Relaxed structures from a DFT study of the reaction SiHCl3(g) → SiCl3* + H* (dissociative adsorption; SiCl3 goes to the Si atom and H to the C atom) at an atom of a step's edge and a top atom bonded to it (bare C and bare Si) on otherwise H-covered 4H-SiC(0001) with bilayer steps

They can include metastable forms and reference structures, such as a clean host or a free molecule. Learned potentials proposed many of the starting structures, and made any amorphous part.

A slab (C80Cl3H63Si81), relaxed in r2SCAN+rVV10 with the first 96 atoms held:
227
Lattice="12.2996 0 0 0 21.3035 0 0 0 25" pbc="T T F"
H 0 1.775 6
H 3.075 1.775 6
H 6.15 1.775 6
H 9.225 1.775 6
H 1.537 4.438 6
H 4.612 4.438 6
H 7.687 4.438 6
H 10.762 4.438 6
H 0 7.101 6
H 3.075 7.101 6
H 6.15 7.101 6
H 9.225 7.101 6
H 1.537 9.764 6
H 4.612 9.764 6
H 7.687 9.764 6
H 10.762 9.764 6
H 0 12.427 6
H 3.075 12.427 6
H 6.15 12.427 6
H 9.225 12.427 6
H 1.537 15.09 6
H 4.612 15.09 6
H 7.687 15.09 6
H 10.762 15.09 6
H 0 17.753 6
H 3.075 17.753 6
H 6.15 17.753 6
H 9.225 17.753 6
H 1.537 20.416 6
H 4.612 20.416 6
H 7.687 20.416 6
H 10.762 20.416 6
C 0 1.775 7.08
C 3.075 1.775 7.08
C 6.15 1.775 7.08
C 9.225 1.775 7.08
C 1.537 4.438 7.08
C 4.612 4.438 7.08
C 7.687 4.438 7.08
C 10.762 4.438 7.08
C 0 7.101 7.08
C 3.075 7.101 7.08
C 6.15 7.101 7.08
C 9.225 7.101 7.08
C 1.537 9.764 7.08
C 4.612 9.764 7.08
C 7.687 9.764 7.08
C 10.762 9.764 7.08
C 0 12.427 7.08
C 3.075 12.427 7.08
C 6.15 12.427 7.08
C 9.225 12.427 7.08
C 1.537 15.09 7.08
C 4.612 15.09 7.08
C 7.687 15.09 7.08
C 10.762 15.09 7.08
C 0 17.753 7.08
C 3.075 17.753 7.08
C 6.15 17.753 7.08
C 9.225 17.753 7.08
C 1.537 20.416 7.08
C 4.612 20.416 7.08
C 7.687 20.416 7.08
C 10.762 20.416 7.08
Si 0 0 7.707
Si 3.075 0 7.707
Si 6.15 0 7.707
Si 9.225 0 7.707
Si 1.537 2.663 7.707
Si 4.612 2.663 7.707
Si 7.687 2.663 7.707
Si 10.762 2.663 7.707
Si 0 5.326 7.707
Si 3.075 5.326 7.707
Si 6.15 5.326 7.707
Si 9.225 5.326 7.707
Si 1.537 7.989 7.707
Si 4.612 7.989 7.707
Si 7.687 7.989 7.707
Si 10.762 7.989 7.707
Si 0 10.652 7.707
Si 3.075 10.652 7.707
Si 6.15 10.652 7.707
Si 9.225 10.652 7.707
Si 1.537 13.315 7.707
Si 4.612 13.315 7.707
Si 7.687 13.315 7.707
Si 10.762 13.315 7.707
Si 0 15.978 7.707
Si 3.075 15.978 7.707
Si 6.15 15.978 7.707
Si 9.225 15.978 7.707
Si 1.537 18.641 7.707
Si 4.612 18.641 7.707
Si 7.687 18.641 7.707
Si 10.762 18.641 7.707
C 0 0.006 9.546
C 3.075 0.007 9.546
C 6.15 0.007 9.547
C 9.225 0.007 9.546
C 1.537 2.649 9.578
C 10.762 2.65 9.579
C 4.613 2.65 9.579
C 7.687 2.651 9.58
C 0 5.297 9.601
C 3.075 5.296 9.598
C 6.15 5.298 9.609
C 9.225 5.297 9.602
C 1.537 7.969 9.601
C 4.61 7.975 9.592
C 7.687 7.967 9.603
C 10.762 7.969 9.603
C 0 10.645 9.608
C 3.072 10.648 9.607
C 6.152 10.646 9.608
C 9.229 10.646 9.609
C 1.537 13.322 9.594
C 4.613 13.319 9.598
C 7.688 13.322 9.592
C 10.762 13.321 9.596
C 0 15.995 9.6
C 3.075 15.994 9.6
C 6.15 15.995 9.6
C 9.225 15.996 9.6
C 1.538 18.677 9.65
C 4.613 18.677 9.65
C 7.687 18.677 9.65
C 10.762 18.677 9.649
Si 0 1.756 10.172
Si 3.075 1.757 10.172
Si 6.15 1.757 10.173
Si 9.225 1.757 10.172
Si 1.538 4.401 10.23
Si 4.608 4.401 10.231
Si 7.689 4.401 10.233
Si 10.764 4.401 10.23
Si 0.004 7.068 10.233
Si 3.078 7.069 10.231
Si 6.139 7.072 10.219
Si 9.228 7.066 10.232
Si 1.542 9.747 10.245
Si 7.689 9.75 10.216
Si 10.767 9.745 10.243
Si 0.002 12.429 10.205
Si 3.074 12.426 10.219
Si 6.15 12.428 10.21
Si 9.224 12.433 10.204
Si 1.538 15.099 10.213
Si 4.612 15.098 10.214
Si 7.687 15.1 10.212
Si 10.763 15.101 10.213
Si 0 17.772 10.244
Si 3.075 17.771 10.244
Si 6.15 17.771 10.244
Si 9.225 17.772 10.244
Si 4.605 9.766 10.29
Si 1.538 20.496 10.257
Si 4.613 20.497 10.257
Si 7.687 20.497 10.257
Si 10.762 20.496 10.257
H -0.001 12.463 11.698
H 3.061 12.476 11.707
H 6.174 12.48 11.699
H 9.22 12.461 11.698
H 1.537 15.094 11.704
H 4.613 15.096 11.705
H 7.688 15.091 11.703
H 10.762 15.094 11.704
H 0 17.737 11.736
H 3.075 17.736 11.736
H 6.15 17.736 11.736
H 9.225 17.737 11.736
C -0.001 1.587 12.048
C 3.075 1.589 12.048
C 6.15 1.59 12.049
C 9.225 1.588 12.048
C 1.535 4.292 12.117
C 4.613 4.297 12.119
C 7.689 4.295 12.122
C 10.763 4.294 12.118
C 0.001 6.994 12.121
C 3.067 6.988 12.113
C 9.228 6.992 12.122
C 1.543 9.637 12.116
C 7.689 9.634 12.114
C 10.762 9.636 12.121
C 4.602 9.664 12.121
C 6.158 6.994 12.155
Si 1.538 0.52 12.346
Si 4.613 0.521 12.347
Si 7.687 0.52 12.347
Si 10.762 0.518 12.346
Si 6.084 8.814 12.497
H 1.554 10.653 12.536
H 7.669 10.662 12.498
H 10.764 10.652 12.542
Si 0.001 3.362 12.719
Si 3.073 3.365 12.719
Si 6.149 3.365 12.721
Si 9.228 3.362 12.721
Si 1.541 6.088 12.73
Si 4.591 6.089 12.734
Si 7.702 6.082 12.743
Si 10.77 6.086 12.734
Si 0.012 8.773 12.749
Si 3.112 8.795 12.725
Si 9.232 8.765 12.746
H 1.539 21.202 13.698
H 4.613 21.204 13.698
H 7.687 21.203 13.699
H 10.761 21.201 13.698
H 6.129 11.671 13.773
H -0.001 3.349 14.21
H 3.075 3.352 14.209
H 6.149 3.354 14.212
H 9.228 3.35 14.211
H 1.537 6.091 14.223
H 4.599 6.088 14.227
H 7.705 6.089 14.236
H 10.762 6.095 14.226
H 3.066 8.72 14.214
H 0 8.775 14.24
H 9.219 8.779 14.238
Cl 6.078 9.019 15.014
Si 5.648 11.088 15.022
Cl 3.688 11.399 15.348
Cl 6.715 11.786 16.599

A slab (C80Cl3H63Si81), relaxed in r2SCAN+rVV10 with the first 96 atoms held:
227
Lattice="12.2996 0 0 0 21.3035 0 0 0 25" pbc="T T F"
H 0 1.775 6
H 3.075 1.775 6
H 6.15 1.775 6
H 9.225 1.775 6
H 1.537 4.438 6
H 4.612 4.438 6
H 7.687 4.438 6
H 10.762 4.438 6
H 0 7.101 6
H 3.075 7.101 6
H 6.15 7.101 6
H 9.225 7.101 6
H 1.537 9.764 6
H 4.612 9.764 6
H 7.687 9.764 6
H 10.762 9.764 6
H 0 12.427 6
H 3.075 12.427 6
H 6.15 12.427 6
H 9.225 12.427 6
H 1.537 15.09 6
H 4.612 15.09 6
H 7.687 15.09 6
H 10.762 15.09 6
H 0 17.753 6
H 3.075 17.753 6
H 6.15 17.753 6
H 9.225 17.753 6
H 1.537 20.416 6
H 4.612 20.416 6
H 7.687 20.416 6
H 10.762 20.416 6
C 0 1.775 7.08
C 3.075 1.775 7.08
C 6.15 1.775 7.08
C 9.225 1.775 7.08
C 1.537 4.438 7.08
C 4.612 4.438 7.08
C 7.687 4.438 7.08
C 10.762 4.438 7.08
C 0 7.101 7.08
C 3.075 7.101 7.08
C 6.15 7.101 7.08
C 9.225 7.101 7.08
C 1.537 9.764 7.08
C 4.612 9.764 7.08
C 7.687 9.764 7.08
C 10.762 9.764 7.08
C 0 12.427 7.08
C 3.075 12.427 7.08
C 6.15 12.427 7.08
C 9.225 12.427 7.08
C 1.537 15.09 7.08
C 4.612 15.09 7.08
C 7.687 15.09 7.08
C 10.762 15.09 7.08
C 0 17.753 7.08
C 3.075 17.753 7.08
C 6.15 17.753 7.08
C 9.225 17.753 7.08
C 1.537 20.416 7.08
C 4.612 20.416 7.08
C 7.687 20.416 7.08
C 10.762 20.416 7.08
Si 0 0 7.707
Si 3.075 0 7.707
Si 6.15 0 7.707
Si 9.225 0 7.707
Si 1.537 2.663 7.707
Si 4.612 2.663 7.707
Si 7.687 2.663 7.707
Si 10.762 2.663 7.707
Si 0 5.326 7.707
Si 3.075 5.326 7.707
Si 6.15 5.326 7.707
Si 9.225 5.326 7.707
Si 1.537 7.989 7.707
Si 4.612 7.989 7.707
Si 7.687 7.989 7.707
Si 10.762 7.989 7.707
Si 0 10.652 7.707
Si 3.075 10.652 7.707
Si 6.15 10.652 7.707
Si 9.225 10.652 7.707
Si 1.537 13.315 7.707
Si 4.612 13.315 7.707
Si 7.687 13.315 7.707
Si 10.762 13.315 7.707
Si 0 15.978 7.707
Si 3.075 15.978 7.707
Si 6.15 15.978 7.707
Si 9.225 15.978 7.707
Si 1.537 18.641 7.707
Si 4.612 18.641 7.707
Si 7.687 18.641 7.707
Si 10.762 18.641 7.707
C 0 0.006 9.546
C 3.075 0.007 9.546
C 6.15 0.007 9.547
C 9.225 0.007 9.547
C 1.537 2.649 9.578
C 4.613 2.65 9.579
C 7.687 2.651 9.58
C 10.762 2.65 9.579
C 0 5.298 9.602
C 3.074 5.296 9.6
C 6.15 5.298 9.609
C 9.225 5.298 9.603
C 1.537 7.969 9.601
C 4.609 7.974 9.59
C 7.687 7.966 9.603
C 10.762 7.969 9.604
C 0 10.645 9.608
C 3.073 10.648 9.607
C 6.153 10.646 9.607
C 9.23 10.646 9.609
C 1.538 13.322 9.593
C 4.613 13.319 9.599
C 7.688 13.322 9.593
C 10.762 13.321 9.596
C 0 15.996 9.6
C 3.075 15.995 9.6
C 6.15 15.995 9.6
C 9.225 15.996 9.6
C 1.538 18.677 9.65
C 4.613 18.677 9.65
C 10.762 18.677 9.65
C 7.687 18.678 9.65
Si 0 1.756 10.172
Si 3.075 1.757 10.172
Si 6.15 1.757 10.172
Si 9.225 1.757 10.172
Si 1.538 4.401 10.23
Si 4.608 4.401 10.231
Si 7.69 4.402 10.233
Si 10.764 4.401 10.23
Si 0.004 7.068 10.234
Si 3.078 7.07 10.233
Si 6.138 7.072 10.217
Si 9.227 7.066 10.233
Si 1.543 9.748 10.244
Si 7.69 9.749 10.214
Si 10.768 9.746 10.243
Si 0.003 12.429 10.205
Si 3.075 12.426 10.22
Si 6.15 12.428 10.218
Si 9.223 12.433 10.204
Si 1.538 15.098 10.213
Si 4.613 15.098 10.215
Si 7.687 15.099 10.212
Si 10.762 15.101 10.213
Si 0 17.771 10.244
Si 3.075 17.77 10.244
Si 6.15 17.771 10.244
Si 9.225 17.772 10.244
Si 4.608 9.766 10.288
Si 1.538 20.496 10.257
Si 4.613 20.496 10.257
Si 7.687 20.497 10.257
Si 10.762 20.496 10.256
H -0.001 12.464 11.697
H 3.058 12.477 11.707
H 6.172 12.476 11.706
H 9.221 12.459 11.698
H 1.537 15.094 11.703
H 4.614 15.101 11.705
H 7.688 15.091 11.704
H 10.762 15.094 11.704
H 0 17.737 11.736
H 3.075 17.736 11.736
H 6.15 17.736 11.736
H 9.225 17.737 11.736
C -0.001 1.587 12.048
C 3.075 1.589 12.048
C 6.15 1.59 12.049
C 9.225 1.588 12.049
C 1.535 4.292 12.118
C 4.613 4.297 12.118
C 7.69 4.296 12.122
C 10.763 4.295 12.119
C 0.001 6.995 12.122
C 3.066 6.99 12.117
C 9.228 6.994 12.124
C 1.544 9.638 12.116
C 7.691 9.635 12.111
C 10.763 9.638 12.121
C 4.603 9.661 12.115
C 6.158 6.994 12.158
Si 1.538 0.52 12.346
Si 4.612 0.521 12.346
Si 7.687 0.521 12.347
Si 10.763 0.518 12.346
Si 6.085 8.82 12.475
H 1.554 10.655 12.533
H 7.655 10.66 12.497
H 10.765 10.654 12.541
Si 0.001 3.363 12.719
Si 3.073 3.365 12.718
Si 6.149 3.366 12.72
Si 9.228 3.362 12.721
Si 1.54 6.089 12.731
Si 4.591 6.088 12.734
Si 7.702 6.083 12.744
Si 10.769 6.087 12.734
Si 0.013 8.774 12.748
Si 3.115 8.799 12.727
Si 9.231 8.768 12.747
H 1.538 21.204 13.698
H 4.613 21.205 13.699
H 7.687 21.205 13.699
H 10.761 21.201 13.698
H 12.298 3.349 14.21
H 3.076 3.352 14.209
H 6.149 3.354 14.211
H 9.227 3.35 14.211
H 1.535 6.09 14.224
H 4.598 6.079 14.227
H 7.708 6.085 14.237
H 10.762 6.096 14.226
H 3.07 8.745 14.218
H 0.004 8.777 14.241
H 9.219 8.783 14.238
Cl 7.301 11.957 14.866
Cl 6.126 8.835 15.135
Cl 4.039 11.481 15.31
Si 5.884 10.815 15.746
H 6.098 10.771 17.194

A slab (C80Cl3H63Si81), relaxed in r2SCAN+rVV10 with the first 96 atoms held:
227
Lattice="12.2996 0 0 0 21.3035 0 0 0 25" pbc="T T F"
H 0 1.775 6
H 3.075 1.775 6
H 6.15 1.775 6
H 9.225 1.775 6
H 1.537 4.438 6
H 4.612 4.438 6
H 7.687 4.438 6
H 10.762 4.438 6
H 0 7.101 6
H 3.075 7.101 6
H 6.15 7.101 6
H 9.225 7.101 6
H 1.537 9.764 6
H 4.612 9.764 6
H 7.687 9.764 6
H 10.762 9.764 6
H 0 12.427 6
H 3.075 12.427 6
H 6.15 12.427 6
H 9.225 12.427 6
H 1.537 15.09 6
H 4.612 15.09 6
H 7.687 15.09 6
H 10.762 15.09 6
H 0 17.753 6
H 3.075 17.753 6
H 6.15 17.753 6
H 9.225 17.753 6
H 1.537 20.416 6
H 4.612 20.416 6
H 7.687 20.416 6
H 10.762 20.416 6
C 0 1.775 7.08
C 3.075 1.775 7.08
C 6.15 1.775 7.08
C 9.225 1.775 7.08
C 1.537 4.438 7.08
C 4.612 4.438 7.08
C 7.687 4.438 7.08
C 10.762 4.438 7.08
C 0 7.101 7.08
C 3.075 7.101 7.08
C 6.15 7.101 7.08
C 9.225 7.101 7.08
C 1.537 9.764 7.08
C 4.612 9.764 7.08
C 7.687 9.764 7.08
C 10.762 9.764 7.08
C 0 12.427 7.08
C 3.075 12.427 7.08
C 6.15 12.427 7.08
C 9.225 12.427 7.08
C 1.537 15.09 7.08
C 4.612 15.09 7.08
C 7.687 15.09 7.08
C 10.762 15.09 7.08
C 0 17.753 7.08
C 3.075 17.753 7.08
C 6.15 17.753 7.08
C 9.225 17.753 7.08
C 1.537 20.416 7.08
C 4.612 20.416 7.08
C 7.687 20.416 7.08
C 10.762 20.416 7.08
Si 0 0 7.707
Si 3.075 0 7.707
Si 6.15 0 7.707
Si 9.225 0 7.707
Si 1.537 2.663 7.707
Si 4.612 2.663 7.707
Si 7.687 2.663 7.707
Si 10.762 2.663 7.707
Si 0 5.326 7.707
Si 3.075 5.326 7.707
Si 6.15 5.326 7.707
Si 9.225 5.326 7.707
Si 1.537 7.989 7.707
Si 4.612 7.989 7.707
Si 7.687 7.989 7.707
Si 10.762 7.989 7.707
Si 0 10.652 7.707
Si 3.075 10.652 7.707
Si 6.15 10.652 7.707
Si 9.225 10.652 7.707
Si 1.537 13.315 7.707
Si 4.612 13.315 7.707
Si 7.687 13.315 7.707
Si 10.762 13.315 7.707
Si 0 15.978 7.707
Si 3.075 15.978 7.707
Si 6.15 15.978 7.707
Si 9.225 15.978 7.707
Si 1.537 18.641 7.707
Si 4.612 18.641 7.707
Si 7.687 18.641 7.707
Si 10.762 18.641 7.707
C 0 0.006 9.546
C 3.075 0.007 9.546
C 6.15 0.007 9.546
C 9.224 0.007 9.546
C 1.537 2.649 9.578
C 10.762 2.649 9.578
C 4.613 2.651 9.578
C 7.686 2.652 9.579
C 0 5.297 9.6
C 3.075 5.295 9.597
C 6.15 5.306 9.611
C 9.225 5.295 9.597
C 1.537 7.968 9.601
C 4.612 7.967 9.603
C 7.687 7.97 9.607
C 10.762 7.968 9.6
C 0.001 10.645 9.607
C 3.074 10.645 9.606
C 6.151 10.643 9.611
C 9.226 10.645 9.609
C 1.538 13.321 9.595
C 4.613 13.32 9.596
C 7.687 13.32 9.596
C 10.763 13.321 9.595
C 0 15.995 9.6
C 3.075 15.994 9.6
C 6.15 15.994 9.6
C 9.225 15.994 9.6
C 1.538 18.677 9.649
C 4.613 18.677 9.649
C 7.687 18.677 9.649
C 10.762 18.677 9.649
Si 0 1.756 10.172
Si 3.075 1.757 10.172
Si 6.15 1.757 10.173
Si 9.224 1.757 10.172
Si 1.537 4.399 10.229
Si 4.612 4.401 10.23
Si 7.687 4.403 10.233
Si 10.762 4.399 10.229
Si 0 7.066 10.232
Si 3.073 7.062 10.227
Si 6.149 7.078 10.25
Si 9.226 7.062 10.227
Si 1.537 9.745 10.242
Si 4.609 9.743 10.235
Si 7.69 9.746 10.246
Si 10.764 9.745 10.24
Si 0 12.428 10.206
Si 3.075 12.429 10.207
Si 6.15 12.428 10.209
Si 9.225 12.43 10.207
Si 1.538 15.101 10.214
Si 4.613 15.1 10.215
Si 7.687 15.101 10.215
Si 10.762 15.101 10.214
Si 0 17.772 10.245
Si 3.075 17.772 10.245
Si 6.15 17.772 10.245
Si 9.225 17.772 10.245
Si 1.538 20.497 10.257
Si 4.613 20.497 10.258
Si 7.687 20.497 10.258
Si 10.762 20.497 10.257
H 0 12.461 11.698
H 3.075 12.461 11.699
H 6.149 12.459 11.701
H 9.225 12.463 11.699
H 1.537 15.093 11.705
H 4.613 15.092 11.705
H 7.687 15.093 11.705
H 10.762 15.093 11.705
H 0 17.735 11.736
H 3.075 17.735 11.736
H 6.15 17.735 11.736
H 9.224 17.735 11.736
C 0 1.587 12.048
C 3.075 1.589 12.047
C 6.15 1.59 12.049
C 9.224 1.59 12.048
C 1.537 4.292 12.116
C 4.613 4.295 12.114
C 7.685 4.299 12.122
C 10.763 4.292 12.115
C 0 6.992 12.119
C 3.072 6.984 12.106
C 9.226 6.983 12.105
C 1.537 9.635 12.117
C 4.598 9.642 12.107
C 7.703 9.645 12.132
C 10.767 9.635 12.112
C 6.148 7.017 12.166
Si 1.538 0.52 12.347
Si 4.613 0.521 12.348
Si 7.687 0.521 12.348
Si 10.761 0.52 12.347
H 1.546 10.647 12.546
H 10.756 10.646 12.542
H 4.563 10.659 12.52
H 7.739 10.663 12.546
Si 0 3.362 12.719
Si 3.075 3.364 12.718
Si 6.148 3.366 12.72
Si 9.225 3.365 12.721
Si 1.536 6.084 12.73
Si 4.601 6.082 12.74
Si 7.695 6.09 12.744
Si 10.763 6.083 12.73
Si 0.001 8.77 12.75
Si 3.067 8.755 12.737
Si 9.243 8.75 12.739
Si 6.145 8.818 12.766
H 1.539 21.202 13.698
H 4.612 21.203 13.699
H 7.687 21.204 13.699
H 10.761 21.202 13.698
H 0 3.352 14.209
H 3.077 3.354 14.208
H 6.145 3.356 14.211
H 9.226 3.352 14.211
H 1.544 6.097 14.221
H 4.566 6.065 14.227
H 7.721 6.101 14.236
H 10.754 6.096 14.22
H 3.063 8.708 14.223
H 9.287 8.687 14.218
H 12.298 8.775 14.239
Si 6.03 9.358 15.113
Cl 4.656 10.887 15.316
Cl 7.752 10.192 15.861
Cl 5.494 7.847 16.38

A slab (C80Cl3H63Si81), relaxed in r2SCAN+rVV10 with the first 96 atoms held:
227
Lattice="12.2996 0 0 0 21.3035 0 0 0 25" pbc="T T F"
H 0 1.775 6
H 3.075 1.775 6
H 6.15 1.775 6
H 9.225 1.775 6
H 1.537 4.438 6
H 4.612 4.438 6
H 7.687 4.438 6
H 10.762 4.438 6
H 0 7.101 6
H 3.075 7.101 6
H 6.15 7.101 6
H 9.225 7.101 6
H 1.537 9.764 6
H 4.612 9.764 6
H 7.687 9.764 6
H 10.762 9.764 6
H 0 12.427 6
H 3.075 12.427 6
H 6.15 12.427 6
H 9.225 12.427 6
H 1.537 15.09 6
H 4.612 15.09 6
H 7.687 15.09 6
H 10.762 15.09 6
H 0 17.753 6
H 3.075 17.753 6
H 6.15 17.753 6
H 9.225 17.753 6
H 1.537 20.416 6
H 4.612 20.416 6
H 7.687 20.416 6
H 10.762 20.416 6
C 0 1.775 7.08
C 3.075 1.775 7.08
C 6.15 1.775 7.08
C 9.225 1.775 7.08
C 1.537 4.438 7.08
C 4.612 4.438 7.08
C 7.687 4.438 7.08
C 10.762 4.438 7.08
C 0 7.101 7.08
C 3.075 7.101 7.08
C 6.15 7.101 7.08
C 9.225 7.101 7.08
C 1.537 9.764 7.08
C 4.612 9.764 7.08
C 7.687 9.764 7.08
C 10.762 9.764 7.08
C 0 12.427 7.08
C 3.075 12.427 7.08
C 6.15 12.427 7.08
C 9.225 12.427 7.08
C 1.537 15.09 7.08
C 4.612 15.09 7.08
C 7.687 15.09 7.08
C 10.762 15.09 7.08
C 0 17.753 7.08
C 3.075 17.753 7.08
C 6.15 17.753 7.08
C 9.225 17.753 7.08
C 1.537 20.416 7.08
C 4.612 20.416 7.08
C 7.687 20.416 7.08
C 10.762 20.416 7.08
Si 0 0 7.707
Si 3.075 0 7.707
Si 6.15 0 7.707
Si 9.225 0 7.707
Si 1.537 2.663 7.707
Si 4.612 2.663 7.707
Si 7.687 2.663 7.707
Si 10.762 2.663 7.707
Si 0 5.326 7.707
Si 3.075 5.326 7.707
Si 6.15 5.326 7.707
Si 9.225 5.326 7.707
Si 1.537 7.989 7.707
Si 4.612 7.989 7.707
Si 7.687 7.989 7.707
Si 10.762 7.989 7.707
Si 0 10.652 7.707
Si 3.075 10.652 7.707
Si 6.15 10.652 7.707
Si 9.225 10.652 7.707
Si 1.537 13.315 7.707
Si 4.612 13.315 7.707
Si 7.687 13.315 7.707
Si 10.762 13.315 7.707
Si 0 15.978 7.707
Si 3.075 15.978 7.707
Si 6.15 15.978 7.707
Si 9.225 15.978 7.707
Si 1.537 18.641 7.707
Si 4.612 18.641 7.707
Si 7.687 18.641 7.707
Si 10.762 18.641 7.707
C 0 0.006 9.546
C 3.075 0.007 9.546
C 6.15 0.007 9.547
C 9.225 0.007 9.546
C 1.537 2.649 9.578
C 10.762 2.65 9.579
C 4.613 2.65 9.579
C 7.687 2.651 9.58
C 0 5.298 9.601
C 3.074 5.297 9.6
C 6.15 5.297 9.608
C 9.225 5.297 9.602
C 1.537 7.969 9.601
C 4.61 7.974 9.592
C 7.687 7.967 9.603
C 10.762 7.969 9.603
C 0 10.645 9.608
C 3.073 10.648 9.608
C 6.153 10.646 9.607
C 9.229 10.646 9.609
C 1.537 13.322 9.594
C 4.613 13.319 9.598
C 7.688 13.322 9.592
C 10.762 13.321 9.596
C 0 15.995 9.6
C 3.075 15.995 9.6
C 6.15 15.995 9.6
C 9.225 15.996 9.6
C 1.538 18.677 9.65
C 4.613 18.677 9.65
C 7.687 18.677 9.65
C 10.762 18.677 9.65
Si 0 1.756 10.172
Si 3.075 1.757 10.172
Si 6.15 1.757 10.172
Si 9.225 1.757 10.172
Si 1.538 4.401 10.23
Si 4.608 4.401 10.231
Si 7.689 4.401 10.233
Si 10.764 4.401 10.23
Si 0.003 7.068 10.233
Si 3.078 7.07 10.233
Si 6.139 7.071 10.218
Si 9.227 7.066 10.232
Si 1.542 9.748 10.243
Si 7.689 9.75 10.218
Si 10.767 9.746 10.243
Si 0.002 12.429 10.205
Si 3.075 12.427 10.218
Si 6.15 12.428 10.215
Si 9.223 12.433 10.205
Si 1.538 15.099 10.213
Si 4.613 15.098 10.215
Si 7.687 15.099 10.212
Si 10.762 15.101 10.213
Si 0 17.771 10.244
Si 3.075 17.77 10.244
Si 6.15 17.771 10.244
Si 9.225 17.772 10.244
Si 4.608 9.766 10.29
Si 1.538 20.496 10.257
Si 4.613 20.496 10.257
Si 7.687 20.497 10.257
Si 10.762 20.496 10.256
H -0.001 12.463 11.697
H 3.06 12.477 11.706
H 6.17 12.476 11.701
H 9.22 12.461 11.699
H 1.536 15.094 11.704
H 4.614 15.097 11.705
H 7.688 15.091 11.704
H 10.762 15.094 11.704
H 0 17.737 11.736
H 3.075 17.736 11.736
H 6.15 17.736 11.736
H 9.225 17.737 11.736
C -0.001 1.587 12.048
C 3.075 1.589 12.048
C 6.15 1.59 12.049
C 9.225 1.588 12.049
C 1.535 4.292 12.118
C 4.613 4.296 12.118
C 7.689 4.295 12.122
C 10.763 4.294 12.118
C 0.001 6.994 12.121
C 3.067 6.99 12.119
C 9.228 6.993 12.122
C 1.542 9.638 12.115
C 7.69 9.634 12.115
C 10.763 9.637 12.121
C 4.605 9.662 12.12
C 6.158 6.993 12.152
Si 1.538 0.52 12.346
Si 4.612 0.521 12.347
Si 7.687 0.52 12.347
Si 10.763 0.518 12.346
Si 6.088 8.814 12.496
H 1.55 10.655 12.531
H 7.655 10.657 12.509
H 10.763 10.652 12.542
Si 0.001 3.362 12.719
Si 3.073 3.365 12.719
Si 6.149 3.365 12.72
Si 9.228 3.362 12.721
Si 1.539 6.088 12.732
Si 4.594 6.088 12.734
Si 7.701 6.082 12.741
Si 10.769 6.086 12.734
Si 0.011 8.773 12.748
Si 3.113 8.799 12.72
Si 9.23 8.766 12.747
H 1.538 21.203 13.698
H 4.613 21.205 13.699
H 7.687 21.204 13.699
H 10.762 21.201 13.698
H 9.227 3.35 14.211
H 12.298 3.349 14.21
H 3.076 3.352 14.209
H 6.149 3.354 14.211
H 1.534 6.09 14.225
H 4.602 6.083 14.227
H 7.704 6.089 14.234
H 10.762 6.096 14.226
H 0.002 8.775 14.239
H 3.067 8.757 14.217
H 9.221 8.778 14.238
H 4.066 10.967 14.616
Cl 6.726 12.141 14.703
Cl 6.104 8.881 15.033
Si 5.331 10.818 15.323
Cl 5.088 10.946 17.328
